Relaxed structures from a DFT study of Al(CH3)2Cl adsorbed on Al-terminated θ-CuAl2(001) precovered with 10.9 N per nm²

They can include metastable forms and reference structures, such as a clean host or a free molecule. Learned potentials proposed many of the starting structures, and made any amorphous part.

A slab (Al65C2ClCu24H6N16), relaxed in rev-vdW-DF2 with the first 48 atoms held:
114
Lattice="12.0884 0 0 0 12.0884 0 0 0 27.5" pbc="T T F"
Al 3.979 0.957 6
Al 10.023 0.957 6
Al 0.957 2.065 6
Al 7.001 2.065 6
Al 5.088 3.979 6
Al 11.132 3.979 6
Al 2.065 5.088 6
Al 8.11 5.088 6
Al 3.979 7.001 6
Al 10.023 7.001 6
Al 0.957 8.11 6
Al 7.001 8.11 6
Al 5.088 10.023 6
Al 11.132 10.023 6
Al 2.065 11.132 6
Al 8.11 11.132 6
Cu 0 0 7.218
Cu 6.044 0 7.218
Cu 3.022 3.022 7.218
Cu 9.066 3.022 7.218
Cu 0 6.044 7.218
Cu 6.044 6.044 7.218
Cu 3.022 9.066 7.218
Cu 9.066 9.066 7.218
Al 2.065 0.957 8.435
Al 8.11 0.957 8.435
Al 5.088 2.065 8.435
Al 11.132 2.065 8.435
Al 0.957 3.979 8.435
Al 7.001 3.979 8.435
Al 3.979 5.088 8.435
Al 10.023 5.088 8.435
Al 2.065 7.001 8.435
Al 8.11 7.001 8.435
Al 5.088 8.11 8.435
Al 11.132 8.11 8.435
Al 0.957 10.023 8.435
Al 7.001 10.023 8.435
Al 3.979 11.132 8.435
Al 10.023 11.132 8.435
Cu 0 0 9.653
Cu 6.044 0 9.653
Cu 3.022 3.022 9.653
Cu 9.066 3.022 9.653
Cu 0 6.044 9.653
Cu 6.044 6.044 9.653
Cu 3.022 9.066 9.653
Cu 9.066 9.066 9.653
Al 3.855 0.861 10.701
Al 9.907 0.867 10.697
Al 5.202 3.893 10.7
Al 11.242 3.884 10.708
Al 3.869 6.907 10.705
Al 9.905 6.915 10.698
Al 5.201 9.94 10.71
Al 11.246 9.934 10.704
Al 1.058 1.957 10.964
Al 7.115 1.952 11.016
Al 1.957 4.98 10.967
Al 8.015 4.979 10.96
Al 1.06 7.999 10.966
Al 7.096 8.001 10.963
Al 1.954 11.017 10.976
Al 8.004 11.023 10.963
Cu 5.807 0 12.032
Cu 3.252 2.992 12.02
Cu 9.279 2.981 12.023
Cu 5.819 5.998 12.044
Cu 11.841 6.016 12.024
Cu 3.256 9.025 12.025
Cu 9.298 9.033 12.021
Cu 11.838 12.06 12.029
Al 5.274 1.823 13.895
Al 11.32 1.861 13.944
Al 3.728 4.888 13.911
Al 9.747 4.887 13.905
Al 5.273 7.904 13.934
Al 11.324 7.896 13.935
Al 3.724 10.914 13.939
Al 9.783 10.914 13.922
N 3.722 2.898 13.981
N 9.738 2.901 13.987
N 5.295 5.935 13.984
N 11.336 5.913 13.986
N 3.701 8.94 14.002
N 9.756 8.941 13.994
N 5.302 11.937 13.996
N 11.348 11.966 14
Al 8.233 1.738 14.077
Al 2.186 1.776 14.161
Al 0.777 4.793 14.16
Al 2.174 7.815 14.154
Al 8.227 7.825 14.155
Al 0.787 10.841 14.164
Al 6.83 10.821 14.15
N 0.707 2.895 14.323
N 2.251 5.916 14.309
N 8.302 5.939 14.323
N 0.703 8.94 14.322
N 6.748 8.934 14.316
N 8.305 11.939 14.293
N 2.261 11.964 14.318
N 6.733 2.821 14.594
Al 6.778 4.912 14.577
Al 6.633 2.586 16.526
H 4.867 0.675 16.831
H 4.056 2.26 16.829
Cl 6.38 4.87 16.886
H 9.204 2.718 16.971
H 8.651 1.029 17.07
C 4.967 1.727 17.148
C 8.373 2.072 17.299
H 4.96 1.721 18.252
H 8.323 2.15 18.398

A slab (Al65C2ClCu24H6N16), relaxed in rev-vdW-DF2 with the first 48 atoms held:
114
Lattice="12.0884 0 0 0 12.0884 0 0 0 27.5" pbc="T T F"
Al 3.979 0.957 6
Al 10.023 0.957 6
Al 0.957 2.065 6
Al 7.001 2.065 6
Al 5.088 3.979 6
Al 11.132 3.979 6
Al 2.065 5.088 6
Al 8.11 5.088 6
Al 3.979 7.001 6
Al 10.023 7.001 6
Al 0.957 8.11 6
Al 7.001 8.11 6
Al 5.088 10.023 6
Al 11.132 10.023 6
Al 2.065 11.132 6
Al 8.11 11.132 6
Cu 0 0 7.218
Cu 6.044 0 7.218
Cu 3.022 3.022 7.218
Cu 9.066 3.022 7.218
Cu 0 6.044 7.218
Cu 6.044 6.044 7.218
Cu 3.022 9.066 7.218
Cu 9.066 9.066 7.218
Al 2.065 0.957 8.435
Al 8.11 0.957 8.435
Al 5.088 2.065 8.435
Al 11.132 2.065 8.435
Al 0.957 3.979 8.435
Al 7.001 3.979 8.435
Al 3.979 5.088 8.435
Al 10.023 5.088 8.435
Al 2.065 7.001 8.435
Al 8.11 7.001 8.435
Al 5.088 8.11 8.435
Al 11.132 8.11 8.435
Al 0.957 10.023 8.435
Al 7.001 10.023 8.435
Al 3.979 11.132 8.435
Al 10.023 11.132 8.435
Cu 0 0 9.653
Cu 6.044 0 9.653
Cu 3.022 3.022 9.653
Cu 9.066 3.022 9.653
Cu 0 6.044 9.653
Cu 6.044 6.044 9.653
Cu 3.022 9.066 9.653
Cu 9.066 9.066 9.653
Al 3.855 0.846 10.696
Al 9.914 0.86 10.707
Al 5.216 3.878 10.697
Al 11.262 3.877 10.698
Al 3.863 6.91 10.707
Al 9.908 6.911 10.705
Al 5.211 9.924 10.694
Al 11.247 9.93 10.697
Al 1.082 1.944 10.994
Al 7.118 1.937 10.981
Al 1.966 4.972 10.968
Al 8.007 4.973 10.969
Al 1.066 7.995 10.967
Al 7.115 7.992 10.976
Al 1.932 10.999 10.999
Al 7.998 11.021 10.972
Cu 3.28 2.965 12.023
Cu 9.316 2.992 12.026
Cu 5.811 6.003 12.025
Cu 11.852 6.001 12.022
Cu 3.275 9.041 12.038
Cu 9.315 9.039 12.03
Cu 5.782 12.042 12.035
Cu 11.879 12.052 12.023
Al 5.342 1.849 13.924
Al 11.376 1.858 13.912
Al 3.788 4.876 13.94
Al 9.823 4.878 13.933
Al 5.338 7.893 13.93
Al 11.372 7.893 13.918
Al 9.839 10.923 13.947
N 3.774 2.903 13.991
N 9.803 2.896 13.996
N 5.359 5.913 14.001
N 11.395 5.917 13.997
N 3.76 8.918 13.99
N 9.805 8.942 14.001
Al 0.847 10.806 14.025
N 5.353 11.956 14.001
N 11.415 11.964 13.987
Al 2.237 7.796 14.149
Al 6.897 10.844 14.144
Al 2.237 1.825 14.163
Al 8.28 1.772 14.164
Al 0.833 4.799 14.151
Al 6.887 4.792 14.157
Al 8.277 7.818 14.165
N 0.746 2.905 14.322
N 6.805 2.893 14.323
N 2.313 5.905 14.318
N 8.356 5.919 14.325
N 0.766 8.919 14.276
N 6.803 8.943 14.314
N 8.369 11.964 14.322
Al 3.869 10.845 14.376
N 2.3 11.957 14.57
Al 2.229 12.038 16.517
Cl 4.075 10.636 16.737
H 3.782 2.066 16.831
H 0.463 10.142 16.885
H 2.072 2.547 16.958
C 2.787 1.734 17.167
H 11.843 11.745 17.195
C 0.669 11.139 17.308
H 2.842 1.655 18.268
H 0.827 10.997 18.39

A slab (Al65C2ClCu24H6N16), relaxed in rev-vdW-DF2 with the first 48 atoms held:
114
Lattice="12.0884 0 0 0 12.0884 0 0 0 27.5" pbc="T T F"
Al 3.979 0.957 6
Al 10.023 0.957 6
Al 0.957 2.065 6
Al 7.001 2.065 6
Al 5.088 3.979 6
Al 11.132 3.979 6
Al 2.065 5.088 6
Al 8.11 5.088 6
Al 3.979 7.001 6
Al 10.023 7.001 6
Al 0.957 8.11 6
Al 7.001 8.11 6
Al 5.088 10.023 6
Al 11.132 10.023 6
Al 2.065 11.132 6
Al 8.11 11.132 6
Cu 0 0 7.218
Cu 6.044 0 7.218
Cu 3.022 3.022 7.218
Cu 9.066 3.022 7.218
Cu 0 6.044 7.218
Cu 6.044 6.044 7.218
Cu 3.022 9.066 7.218
Cu 9.066 9.066 7.218
Al 2.065 0.957 8.435
Al 8.11 0.957 8.435
Al 5.088 2.065 8.435
Al 11.132 2.065 8.435
Al 0.957 3.979 8.435
Al 7.001 3.979 8.435
Al 3.979 5.088 8.435
Al 10.023 5.088 8.435
Al 2.065 7.001 8.435
Al 8.11 7.001 8.435
Al 5.088 8.11 8.435
Al 11.132 8.11 8.435
Al 0.957 10.023 8.435
Al 7.001 10.023 8.435
Al 3.979 11.132 8.435
Al 10.023 11.132 8.435
Cu 0 0 9.653
Cu 6.044 0 9.653
Cu 3.022 3.022 9.653
Cu 9.066 3.022 9.653
Cu 0 6.044 9.653
Cu 6.044 6.044 9.653
Cu 3.022 9.066 9.653
Cu 9.066 9.066 9.653
Al 3.869 0.879 10.707
Al 9.905 0.863 10.707
Al 5.184 3.894 10.714
Al 11.235 3.906 10.7
Al 3.856 6.902 10.702
Al 9.911 6.907 10.704
Al 5.215 9.931 10.698
Al 11.257 9.936 10.702
Al 1.046 1.961 10.968
Al 7.095 1.968 10.961
Al 1.953 4.965 10.991
Al 7.997 4.982 10.965
Al 1.069 7.998 10.972
Al 7.115 7.994 10.976
Al 1.979 11.032 10.955
Al 8.008 11.022 10.966
Cu 9.297 3.005 12.017
Cu 5.805 6.014 12.026
Cu 11.862 6.004 12.028
Cu 3.279 9.038 12.024
Cu 9.319 9.035 12.025
Cu 5.812 12.059 12.026
Cu 11.876 12.071 12.021
Cu 3.228 2.985 12.051
Al 11.398 1.842 13.794
Al 5.337 1.873 13.909
Al 3.787 4.887 13.925
Al 9.825 4.893 13.897
Al 5.339 7.91 13.931
Al 11.378 7.92 13.93
Al 9.831 10.928 13.936
N 3.746 2.902 13.991
N 9.829 2.904 13.967
N 5.36 5.926 14.003
N 11.393 5.944 13.997
N 3.768 8.953 13.993
N 9.803 8.951 13.996
Al 3.787 10.93 13.954
N 5.358 11.974 13.998
N 11.409 11.952 13.985
Al 8.295 1.783 14.164
Al 6.888 4.804 14.153
Al 0.837 4.871 14.218
Al 2.242 7.837 14.156
Al 8.277 7.825 14.158
Al 0.849 10.843 14.173
Al 6.888 10.852 14.156
N 6.814 2.904 14.31
N 2.333 5.945 14.321
N 8.361 5.927 14.315
N 0.763 8.947 14.322
N 6.806 8.951 14.321
N 8.364 11.972 14.315
N 2.318 11.95 14.353
Al 2.317 1.765 14.539
N 0.717 2.902 14.533
Al 0.383 2.957 16.449
H 11.082 0.748 16.676
H 1.149 5.53 16.728
Cl 2.439 1.993 16.912
H 10.07 2.172 17.011
H 11.487 5.321 17.002
C 11.081 1.748 17.137
C 0.382 4.831 17.1
H 11.228 1.598 18.22
H 0.576 4.739 18.185

A slab (Al65C2ClCu24H6N16), relaxed in rev-vdW-DF2 with the first 48 atoms held:
114
Lattice="12.0884 0 0 0 12.0884 0 0 0 27.5" pbc="T T F"
Al 3.979 0.957 6
Al 10.023 0.957 6
Al 0.957 2.065 6
Al 7.001 2.065 6
Al 5.088 3.979 6
Al 11.132 3.979 6
Al 2.065 5.088 6
Al 8.11 5.088 6
Al 3.979 7.001 6
Al 10.023 7.001 6
Al 0.957 8.11 6
Al 7.001 8.11 6
Al 5.088 10.023 6
Al 11.132 10.023 6
Al 2.065 11.132 6
Al 8.11 11.132 6
Cu 0 0 7.218
Cu 6.044 0 7.218
Cu 3.022 3.022 7.218
Cu 9.066 3.022 7.218
Cu 0 6.044 7.218
Cu 6.044 6.044 7.218
Cu 3.022 9.066 7.218
Cu 9.066 9.066 7.218
Al 2.065 0.957 8.435
Al 8.11 0.957 8.435
Al 5.088 2.065 8.435
Al 11.132 2.065 8.435
Al 0.957 3.979 8.435
Al 7.001 3.979 8.435
Al 3.979 5.088 8.435
Al 10.023 5.088 8.435
Al 2.065 7.001 8.435
Al 8.11 7.001 8.435
Al 5.088 8.11 8.435
Al 11.132 8.11 8.435
Al 0.957 10.023 8.435
Al 7.001 10.023 8.435
Al 3.979 11.132 8.435
Al 10.023 11.132 8.435
Cu 0 0 9.653
Cu 6.044 0 9.653
Cu 3.022 3.022 9.653
Cu 9.066 3.022 9.653
Cu 0 6.044 9.653
Cu 6.044 6.044 9.653
Cu 3.022 9.066 9.653
Cu 9.066 9.066 9.653
Al 3.861 0.864 10.7
Al 9.912 0.871 10.695
Al 5.219 3.876 10.691
Al 11.258 3.885 10.689
Al 3.878 6.919 10.709
Al 5.212 9.938 10.692
Al 9.932 6.968 10.763
Al 11.224 9.94 10.76
Al 8.044 5.004 10.946
Al 7.127 1.947 10.969
Al 1.075 1.963 10.962
Al 1.986 4.987 10.952
Al 1.061 8.007 10.965
Al 7.095 8.009 10.971
Al 1.956 11.02 10.958
Al 8.017 11.03 10.995
Cu 3.282 2.994 12.026
Cu 9.328 2.994 12.026
Cu 5.828 5.981 12.013
Cu 11.877 5.991 12.014
Cu 3.278 9.048 12.017
Cu 5.807 12.063 12.013
Cu 11.871 12.079 12.013
Cu 9.301 9.097 12.126
Al 5.375 7.899 13.824
Al 11.421 7.852 13.845
Al 5.356 1.847 13.927
Al 11.405 1.86 13.942
Al 3.814 4.874 13.928
Al 3.819 10.913 13.94
Al 9.862 10.96 13.909
N 3.784 2.891 13.992
N 9.827 2.889 13.992
Al 9.846 4.861 13.972
N 5.388 5.911 13.981
N 11.431 5.875 13.978
N 3.799 8.935 13.979
N 5.386 11.956 13.985
N 11.441 11.983 13.98
Al 2.272 7.811 14.137
Al 0.877 10.841 14.083
Al 6.927 10.835 14.071
Al 2.262 1.761 14.16
Al 8.297 1.773 14.16
Al 0.874 4.78 14.156
Al 6.907 4.782 14.171
N 0.792 8.938 14.214
N 6.863 8.933 14.152
N 0.792 2.888 14.32
N 6.821 2.887 14.315
N 2.341 5.913 14.303
N 9.887 8.894 14.349
N 2.348 11.954 14.309
N 8.378 11.976 14.296
N 8.377 5.878 14.365
Al 8.278 7.778 14.567
Al 10.319 9.004 16.309
H 11.574 6.682 16.541
H 9.627 11.533 16.682
Cl 8.301 8.05 16.917
H 11.386 11.325 16.867
C 11.59 7.673 17.021
H 0.54 8.039 17.014
C 10.409 10.839 17.022
H 11.297 7.512 18.074
H 10.283 10.726 18.114

A slab (Al64Cu24N16), relaxed in rev-vdW-DF2 with the first 48 atoms held:
104
Lattice="12.0884 0 0 0 12.0884 0 0 0 27.5" pbc="T T F"
Al 3.979 0.957 6
Al 10.023 0.957 6
Al 0.957 2.065 6
Al 7.001 2.065 6
Al 5.088 3.979 6
Al 11.132 3.979 6
Al 2.065 5.088 6
Al 8.11 5.088 6
Al 3.979 7.001 6
Al 10.023 7.001 6
Al 0.957 8.11 6
Al 7.001 8.11 6
Al 5.088 10.023 6
Al 11.132 10.023 6
Al 2.065 11.132 6
Al 8.11 11.132 6
Cu 0 0 7.218
Cu 6.044 0 7.218
Cu 3.022 3.022 7.218
Cu 9.066 3.022 7.218
Cu 0 6.044 7.218
Cu 6.044 6.044 7.218
Cu 3.022 9.066 7.218
Cu 9.066 9.066 7.218
Al 2.065 0.957 8.435
Al 8.11 0.957 8.435
Al 5.088 2.065 8.435
Al 11.132 2.065 8.435
Al 0.957 3.979 8.435
Al 7.001 3.979 8.435
Al 3.979 5.088 8.435
Al 10.023 5.088 8.435
Al 2.065 7.001 8.435
Al 8.11 7.001 8.435
Al 5.088 8.11 8.435
Al 11.132 8.11 8.435
Al 0.957 10.023 8.435
Al 7.001 10.023 8.435
Al 3.979 11.132 8.435
Al 10.023 11.132 8.435
Cu 0 0 9.653
Cu 6.044 0 9.653
Cu 3.022 3.022 9.653
Cu 9.066 3.022 9.653
Cu 0 6.044 9.653
Cu 6.044 6.044 9.653
Cu 3.022 9.066 9.653
Cu 9.066 9.066 9.653
Al 3.861 0.866 10.703
Al 9.905 0.865 10.703
Al 5.207 3.887 10.703
Al 11.251 3.887 10.703
Al 3.861 6.91 10.703
Al 9.905 6.91 10.703
Al 5.206 9.931 10.703
Al 11.25 9.931 10.703
Al 1.065 1.952 10.973
Al 7.109 1.952 10.973
Al 1.958 4.975 10.972
Al 8.002 4.975 10.972
Al 1.064 7.997 10.973
Al 7.109 7.997 10.973
Al 1.958 11.02 10.972
Al 8.002 11.019 10.972
Cu 3.263 2.991 12.028
Cu 9.308 2.99 12.028
Cu 5.803 6.012 12.028
Cu 11.847 6.012 12.028
Cu 3.263 9.036 12.028
Cu 9.308 9.035 12.028
Cu 5.803 12.057 12.028
Cu 11.847 12.056 12.028
Al 5.309 1.855 13.933
Al 11.353 1.855 13.935
Al 3.758 4.877 13.935
Al 9.803 4.877 13.935
Al 5.309 7.899 13.934
Al 11.353 7.899 13.935
Al 3.758 10.921 13.935
Al 9.803 10.921 13.935
N 3.736 2.894 14.001
N 9.779 2.894 14.001
N 5.332 5.916 14.001
N 11.376 5.916 14.002
N 3.735 8.938 14.001
N 9.78 8.938 14.001
N 5.332 11.96 14.001
N 11.376 11.96 14.002
Al 2.208 1.77 14.157
Al 8.251 1.77 14.156
Al 0.816 4.792 14.156
Al 6.86 4.792 14.156
Al 2.207 7.814 14.157
Al 8.251 7.814 14.156
Al 0.816 10.836 14.157
Al 6.86 10.836 14.156
N 0.735 2.894 14.325
N 6.779 2.894 14.324
N 2.289 5.916 14.325
N 8.333 5.916 14.324
N 0.734 8.938 14.325
N 6.778 8.938 14.324
N 2.289 11.96 14.325
N 8.333 11.96 14.324
